Relaxed crystal structures

Nb2O5 (C2/c), relaxed in PBE:
{"group": "C2/c", "cell": {"a": 12.881, "b": 4.946, "c": 5.642, "beta": 103.72}, "sites": [["Nb", "8f", 0.1412, 0.243, 0.2545], ["O", "4e", 0, 0.1133, 0.25], ["O", "8f", 0.1119, 0.4492, 0.9829], ["O", "8f", 0.205, 0.0672, 0.6284]]}

LiLa2NbO6 (P21/c), relaxed in PBE:
{"group": "P2_1/n", "cell": {"a": 5.644, "b": 5.853, "c": 7.997, "beta": 89.59}, "sites": [["La", "4e", 0.5118, 0.5557, 0.2523], ["Li", "2c", 0, 0.5, 0], ["Nb", "2b", 0.5, 0, 0], ["O", "4e", 0.2119, 0.186, 0.9522], ["O", "4e", 0.3167, 0.7156, 0.9441], ["O", "4e", 0.4005, 0.9638, 0.2393]]}

Ca2LuNbO6 (P21/c), relaxed in PBE:
{"group": "P2_1/n", "cell": {"a": 5.594, "b": 5.805, "c": 8.051, "beta": 90.11}, "sites": [["Ca", "4e", 0.514, 0.5526, 0.2525], ["Lu", "2c", 0, 0.5, 0], ["Nb", "2b", 0.5, 0, 0], ["O", "4e", 0.2102, 0.1873, 0.9464], ["O", "4e", 0.3169, 0.7132, 0.9381], ["O", "4e", 0.3914, 0.9565, 0.2363]]}

Ca2AlNbO6 (P21/c), relaxed in PBE:
{"group": "P2_1/n", "cell": {"a": 5.398, "b": 5.474, "c": 7.669, "beta": 89.87}, "sites": [["Ca", "4e", 0.5081, 0.5378, 0.2511], ["Al", "2c", 0, 0.5, 0], ["Nb", "2b", 0.5, 0, 0], ["O", "4e", 0.2075, 0.2164, 0.9618], ["O", "4e", 0.2837, 0.7088, 0.961], ["O", "4e", 0.4262, 0.9825, 0.2545]]}

Li2TaNbO6 (R3), relaxed in PBE:
{"group": "R3", "cell": {"a": 5.25, "c": 14.474}, "sites": [["Li", "3a", 0, 0, 0.358], ["Li", "3a", 0, 0, 0.642], ["Nb", "3a", 0, 0, 0.1491], ["Ta", "3a", 0, 0, 0.8567], ["O", "9b", 0.3184, 0.0308, 0.2475], ["O", "9b", 0.682, 0.9688, 0.7601]]}

Mg2AlNbO6 (R3), relaxed in PBE:
{"group": "R3", "cell": {"a": 5.093, "c": 14.008}, "sites": [["Mg", "3a", 0, 0, 0.359], ["Mg", "3a", 0, 0, 0.6455], ["Nb", "3a", 0, 0, 0.1526], ["Al", "3a", 0, 0, 0.8582], ["O", "9b", 0.3206, 0.0289, 0.2518], ["O", "9b", 0.6949, 0.9879, 0.761]]}

MgTaNbO6 (P3), relaxed in PBE:
{"group": "P3", "cell": {"a": 5.215, "c": 4.595}, "sites": [["Mg", "1a", 0, 0, 0], ["Nb", "1b", "1/3", "2/3", 0.5415], ["Ta", "1c", "2/3", "1/3", 0.4491], ["O", "3d", 0.3474, 0.9959, 0.2611], ["O", "3d", 0.6513, 0.0049, 0.726]]}

Mg2ScNbO6 (R3), relaxed in PBE:
{"group": "R3", "cell": {"a": 5.268, "c": 14.123}, "sites": [["Mg", "3a", 0, 0, 0.359], ["Mg", "3a", 0, 0, 0.6481], ["Nb", "3a", 0, 0, 0.1516], ["Sc", "3a", 0, 0, 0.8646], ["O", "9b", 0.2924, -0.0037, 0.252], ["O", "9b", 0.6769, 0.9749, 0.7565]]}
